Relaxed surfaces of Cu2ZnGeTeS3 (Cm)

Miller indices refer to the conventional cell with roughly a = 7.9 Å, b = 7.8 Å, c = 6.8 Å, beta = 125.0°. A slab's termination, or an adsorbate's site, needn't be the most stable one. Unless it was free, the lattice is the bulk crystal's, which may come from another functional.

A (001) slab (6 Cu, 3 Ge, 9 S, 3 Te and 3 Zn atoms), relaxed in r2SCAN with the first 12 atoms held:
24
Lattice="5.4597 0 0 -0.0908 5.459 0 0 0 30.7342" pbc="T T F"
Cu 1.454 1.578 12.621
Cu 3.815 3.978 12.621
S 2.736 0.099 13.817
S 5.316 2.721 13.817
Zn 1.156 4.232 15.131
Ge 4.088 1.349 15.187
S 5.375 0.084 16.558
Te 2.63 2.783 16.723
Cu 1.085 1.294 18.113
Cu 4.094 4.352 18.113
S 2.586 0.037 19.308
S 5.375 2.873 19.308
Cu 1.36 1.307 8.083
S -0.045 2.876 8.292
S 2.713 5.235 8.297
Zn 3.992 1.44 9.6
Ge 1.35 4.039 9.684
S 2.647 2.761 11.059
Te 5.455 0.009 11.252
Zn 3.962 1.463 20.659
Ge 1.268 4.124 20.663
S 2.773 3.042 21.941
Te 5.15 5.314 22.395
Cu 1.409 1.565 22.512

A (010) slab (6 Cu, 3 Ge, 9 S, 3 Te and 3 Zn atoms), relaxed in r2SCAN:
24
Lattice="6.6945 0 0 -2.2418 6.386 0 0 0 25.5954" pbc="T T F"
S 4.466 4.117 7.083
Cu 2.513 3.802 7.809
Te 5.646 0.738 8.597
Ge 5.298 3.283 8.911
S 0.792 4.069 9.007
Zn 1.179 6.267 9.49
Cu 2.173 3.192 10.619
S 4.291 4.028 10.838
Cu 4.258 6.359 10.915
S 2.001 0.9 10.972
Ge 3.18 0.183 12.798
S 5.387 0.795 12.798
Zn 5.277 3.157 12.798
Te 1.058 4.005 12.798
S 2.001 0.9 14.623
Cu 4.258 6.359 14.68
S 4.291 4.028 14.757
Cu 2.173 3.192 14.977
Zn 1.179 6.267 16.106
S 0.792 4.069 16.588
Ge 5.298 3.283 16.685
Te 5.646 0.738 16.998
Cu 2.513 3.802 17.786
S 4.466 4.117 18.512

A (001) slab (6 Cu, 3 Ge, 9 S, 3 Te and 3 Zn atoms), relaxed in r2SCAN with the first 8 atoms held:
24
Lattice="5.4597 0 0 -0.0908 5.459 0 0 0 29.3632" pbc="T T F"
S 5.375 0.084 12.621
Te 2.63 2.783 12.787
Cu 1.085 1.294 14.177
Cu 4.094 4.352 14.177
S 2.586 0.037 15.372
S 5.375 2.873 15.372
Zn 3.886 1.547 16.686
Ge 1.268 4.123 16.742
Te 0.43 4.947 7.183
S 2.163 3.243 7.378
Cu 1.44 1.481 8.597
Cu 3.912 3.994 8.597
S 2.789 0.106 9.877
S 5.309 2.668 9.877
Zn 1.162 4.227 11.157
Ge 4.084 1.353 11.252
S 2.558 2.854 18.109
Te 5.357 0.101 18.283
Cu 1.409 1.647 19.689
Cu 3.746 4.022 19.689
S 2.721 0.169 20.892
S 5.245 2.736 20.892
Zn 0.536 4.843 21.53
Ge 4.377 1.065 22.34

A (20-1) slab (6 Cu, 3 Ge, 9 S, 3 Te and 3 Zn atoms), relaxed in r2SCAN with the first 8 atoms held:
24
Lattice="6.6945 0 0 -2.3158 6.2811 0 0 0 24.117" pbc="T T F"
S 5.42 0.889 11.022
Cu 0.964 1.38 11.026
Cu 3.417 4.899 11.026
Te 1.05 3.935 11.067
Zn 4.232 1.717 12.874
S 2.015 0.838 12.991
S 4.29 4.101 12.991
Ge -0.23 4.827 13.095
S 0.772 4.129 6.859
Te 5.621 0.748 7.076
Cu 1.065 2.185 7.745
Cu 2.697 4.526 7.745
Zn -0.173 4.788 8.823
S 2.187 0.889 9.138
Ge 4.382 1.612 9.14
S 4.301 3.921 9.138
Cu 1.14 1.772 14.944
Cu 3.11 4.598 14.944
Te 5.453 0.866 14.99
S 0.862 4.066 14.951
Zn -0.664 5.13 16.454
S 2.018 1.046 16.908
S 4.096 4.026 16.908
Ge 4.257 1.699 17.274

A (021) slab (8 Cu, 4 Ge, 12 S, 4 Te and 4 Zn atoms), relaxed in r2SCAN with the first 16 atoms held:
32
Lattice="6.6945 0 0 -0.074 7.7848 0 0 0 24.6463" pbc="T T F"
Zn 4.232 1.853 10.325
Cu 1.191 3.898 10.271
Ge 4.238 5.966 10.357
Cu 0.964 0.003 10.649
S 2.064 5.858 11.082
S 5.346 7.781 11.141
S 2.015 1.964 11.205
Te 5.518 3.933 11.235
Cu 5.659 7.77 13.411
Ge 2.086 2.053 13.497
Zn 2.005 5.725 13.465
Cu 5.432 3.875 13.79
S 6.606 1.944 14.223
S 3.193 3.868 14.281
S 6.483 5.836 14.345
Te 3.366 0.019 14.376
Ge 6.351 2.198 6.727
Cu 3.454 0.097 7.753
Zn 6.471 5.746 7.834
Cu 3.095 3.903 7.891
Te 0.978 0.193 7.961
S 4.335 2.077 7.991
S 0.91 3.832 7.96
S 4.174 5.858 8.061
Cu 3.442 3.827 16.617
Zn 6.488 1.819 16.67
Ge 6.506 5.904 16.665
Cu 3.165 7.749 16.935
S 4.285 1.892 17.282
S 4.349 5.809 17.282
S 0.89 7.712 17.41
Te 1.054 3.894 17.719
